Relaxed structures: Cmcm HfSi2(010) on Fd-3m LaNi2(100)

2 cells of HfSi2(010) on 1 of LaNi2(100), with [10-1] along [011]; the film is strained by +0.0% and −0.3% in the plane and +0.4% along its normal. The learned potential PET-MAD placed the film on the substrate, for up to three pairs of terminations. DFT then relaxed up to 6 Å on each side of the interface, with the rest of the substrate held and the rest of the film rigid, and the same atoms of each slab alone.

The interface (8 Hf, 7 La, 14 Ni and 16 Si atoms), relaxed in r2SCAN+rVV10:
45
Lattice="5.1454 0 0 0 5.1454 0 0 0 40.32" pbc="T T F"
La 2.571 5.134 7.085
Ni 0 1.243 8.173
Ni 0 3.894 8.18
La 2.573 2.563 8.947
Ni 1.337 5.142 9.838
Ni 3.805 5.142 9.84
La 0.002 2.573 10.781
Ni 2.574 1.291 11.667
Ni 2.574 3.853 11.665
La 0 0 12.568
Ni 1.286 2.573 13.478
Ni 3.859 2.573 13.478
La 2.578 0.002 14.436
Ni 0.002 1.275 15.267
Ni 0.002 3.87 15.267
La 2.581 2.575 16.2
Ni 1.211 0 17.127
Ni 3.861 0.001 17.093
La 0.017 2.572 18.029
Ni 2.549 1.254 18.841
Ni 2.549 3.89 18.838
Si 0.957 5.143 19.839
Si 3.578 2.572 20.432
Hf 1.067 2.573 21.141
Hf 3.684 5.144 21.081
Si 2.353 1.284 23.2
Si 4.92 1.279 23.212
Si 2.353 3.861 23.205
Si 4.919 3.866 23.206
Hf 1.064 0.001 25.334
Hf 3.637 2.573 25.334
Si 3.638 0.001 26.101
Si 1.065 2.574 26.101
Si 4.927 1.285 27.652
Si 2.354 3.858 27.652
Hf 2.355 1.286 28.421
Hf 4.927 3.859 28.421
Si 1.068 0.002 30.534
Si 3.639 0 30.534
Si 1.067 2.573 30.534
Si 3.641 2.575 30.534
Hf 4.924 1.285 32.605
Hf 2.352 3.858 32.605
Si 2.352 1.286 33.314
Si 4.925 3.858 33.314

The slab of Fd-3m LaNi2(100) alone (7 La and 14 Ni atoms), relaxed in r2SCAN+rVV10:
21
Lattice="5.1454 0 0 0 5.1454 0 0 0 25.6" pbc="T T F"
La 2.571 5.134 7.071
Ni 0 1.243 8.16
Ni 0 3.894 8.166
La 2.573 2.563 8.933
Ni 1.337 5.142 9.824
Ni 3.805 5.142 9.826
La 0.002 2.573 10.767
Ni 2.574 1.291 11.653
Ni 2.574 3.853 11.652
La 0 0 12.554
Ni 1.286 2.573 13.464
Ni 3.859 2.573 13.464
La 2.573 0 14.379
Ni 0 1.304 15.282
Ni 0 3.843 15.282
La 2.573 2.573 16.22
Ni 1.2 0.001 17.028
Ni 3.947 0.001 17.028
Ni 2.573 1.267 18.547
Ni 2.573 3.882 18.548
La 0 2.579 18.579

The strained slab of Cmcm HfSi2(010) alone (8 Hf and 16 Si atoms), relaxed in r2SCAN+rVV10:
24
Lattice="5.1454 0 0 0 5.1454 0 0 0 25.92" pbc="T T F"
Si 1.082 0.001 6.522
Si 3.655 2.574 6.52
Hf 3.655 0.001 7.207
Hf 1.083 2.574 7.207
Si 2.369 1.287 9.303
Si 4.942 1.287 9.304
Si 2.369 3.86 9.304
Si 4.942 3.86 9.304
Hf 1.083 0.001 11.418
Hf 3.656 2.573 11.418
Si 3.657 0.001 12.184
Si 1.084 2.574 12.184
Si 4.946 1.285 13.735
Si 2.373 3.858 13.735
Hf 2.374 1.286 14.504
Hf 4.946 3.859 14.504
Si 1.087 0.002 16.617
Si 3.658 0 16.617
Si 1.086 2.573 16.617
Si 3.66 2.575 16.617
Hf 4.943 1.285 18.689
Hf 2.37 3.858 18.689
Si 2.371 1.286 19.397
Si 4.944 3.858 19.397

The interface (8 Hf, 7 La, 14 Ni and 16 Si atoms), relaxed in r2SCAN+rVV10:
45
Lattice="5.1454 0 0 0 5.1454 0 0 0 40.32" pbc="T T F"
La 2.571 5.134 7.432
Ni 0 1.243 8.521
Ni 0 3.894 8.527
La 2.573 2.563 9.294
Ni 1.337 5.142 10.185
Ni 3.805 5.142 10.187
La 0.002 2.573 11.128
Ni 2.574 1.291 12.014
Ni 2.574 3.853 12.013
La 0 0 12.915
Ni 1.286 2.573 13.825
Ni 3.859 2.573 13.825
La 2.573 5.115 14.753
Ni 5.144 1.229 15.593
Ni 5.144 3.821 15.618
La 2.57 2.527 16.547
Ni 1.288 5.041 17.401
Ni 3.846 5.04 17.397
La 5.142 2.296 18.285
Ni 2.57 4.003 19.311
Ni 2.566 1.427 19.487
Si 1.169 0.123 20.692
Si 3.959 0.128 20.706
Si 1.262 2.803 20.88
Si 3.87 2.802 20.878
Hf 2.567 1.462 22.896
Hf 5.14 4.075 22.961
Si 5.14 1.487 23.667
Si 2.568 4.046 23.656
Si 3.847 0.193 25.235
Si 1.287 2.761 25.231
Hf 1.28 0.191 25.987
Hf 3.853 2.764 25.987
Si 2.566 1.478 28.091
Si 5.139 1.474 28.093
Si 2.566 4.047 28.093
Si 5.138 4.051 28.091
Hf 3.85 0.189 30.167
Hf 1.278 2.762 30.167
Si 1.278 0.19 31.014
Si 3.851 2.763 31.014
Si 2.564 1.478 32.797
Si 5.136 4.05 32.797
Hf 5.137 1.477 33.011
Hf 2.564 4.05 33.011

The strained slab of Cmcm HfSi2(010) alone (8 Hf and 16 Si atoms), relaxed in r2SCAN+rVV10:
24
Lattice="5.1454 0 0 0 5.1454 0 0 0 25.6" pbc="T T F"
Si 3.851 0.143 6.644
Si 1.279 2.716 6.644
Si 1.278 0.144 6.661
Si 3.852 2.716 6.66
Hf 2.565 1.43 8.853
Hf 5.137 4.003 8.853
Si 5.137 1.43 9.474
Si 2.565 4.003 9.474
Si 3.851 0.143 11.091
Si 1.278 2.716 11.091
Hf 1.278 0.143 11.868
Hf 3.851 2.716 11.868
Si 2.564 1.431 13.972
Si 5.137 1.427 13.974
Si 2.565 4 13.974
Si 5.137 4.004 13.972
Hf 3.849 0.142 16.048
Hf 1.276 2.714 16.048
Si 1.276 0.142 16.895
Si 3.849 2.715 16.895
Si 2.562 1.43 18.678
Si 5.135 4.003 18.678
Hf 5.135 1.43 18.892
Hf 2.562 4.002 18.892

The interface (8 Hf, 7 La, 14 Ni and 16 Si atoms), relaxed in r2SCAN+rVV10:
45
Lattice="5.1454 0 0 0 5.1454 0 0 0 40.32" pbc="T T F"
La 2.554 2.595 6.793
Ni 2.533 0.008 7.265
La 5.144 0.013 9.098
Ni 2.575 1.357 9.181
Ni 2.577 3.792 9.183
Ni 1.204 2.573 10.768
Ni 3.943 2.573 10.767
La 2.569 5.143 11.552
Ni 5.144 1.255 12.483
Ni 0 3.892 12.486
La 2.573 2.573 13.377
Ni 1.278 0.008 14.311
Ni 3.87 0.007 14.311
La 0 2.595 15.184
Ni 2.575 1.243 16.08
Ni 2.575 3.878 16.074
La 0.005 0.026 17.064
Ni 1.319 2.543 17.768
Ni 3.833 2.542 17.768
La 2.577 5.013 19
Ni 0.005 2.458 19.892
Si 1.291 1.175 21.37
Si 3.865 1.172 21.375
Si 1.293 3.737 21.381
Si 3.865 3.734 21.376
Hf 2.579 2.454 23.525
Hf 0.006 5.028 23.518
Si 0.006 2.455 24.229
Si 2.579 5.027 24.221
Si 3.865 1.168 25.806
Si 1.293 3.743 25.805
Hf 1.293 1.169 26.561
Hf 3.866 3.741 26.561
Si 0.007 2.452 28.667
Si 2.579 2.456 28.666
Si 0.006 5.029 28.666
Si 2.579 5.025 28.667
Hf 3.863 1.167 30.741
Hf 1.291 3.74 30.741
Si 1.291 1.168 31.588
Si 3.864 3.74 31.588
Si 2.577 2.456 33.371
Si 0.004 5.028 33.371
Hf 0.004 2.455 33.585
Hf 2.577 5.028 33.585

The slab of Fd-3m LaNi2(100) alone (7 La and 14 Ni atoms), relaxed in r2SCAN+rVV10:
21
Lattice="5.1454 0 0 0 5.1454 0 0 0 26.88" pbc="T T F"
La 2.554 2.595 6.856
Ni 2.533 0.008 7.327
La 5.144 0.013 9.16
Ni 2.575 1.357 9.243
Ni 2.577 3.792 9.245
Ni 1.204 2.573 10.83
Ni 3.943 2.573 10.829
La 2.569 5.143 11.614
Ni 5.144 1.255 12.545
Ni 0 3.892 12.548
La 2.573 2.573 13.439
Ni 1.25 0.003 14.368
Ni 3.895 0.003 14.368
La 5.145 2.577 15.271
Ni 2.574 1.198 16.097
Ni 2.574 3.954 16.097
Ni 1.364 2.576 17.691
Ni 3.78 2.576 17.698
La 5.136 0.004 17.784
Ni 0.003 2.58 19.593
La 2.545 2.576 20.15
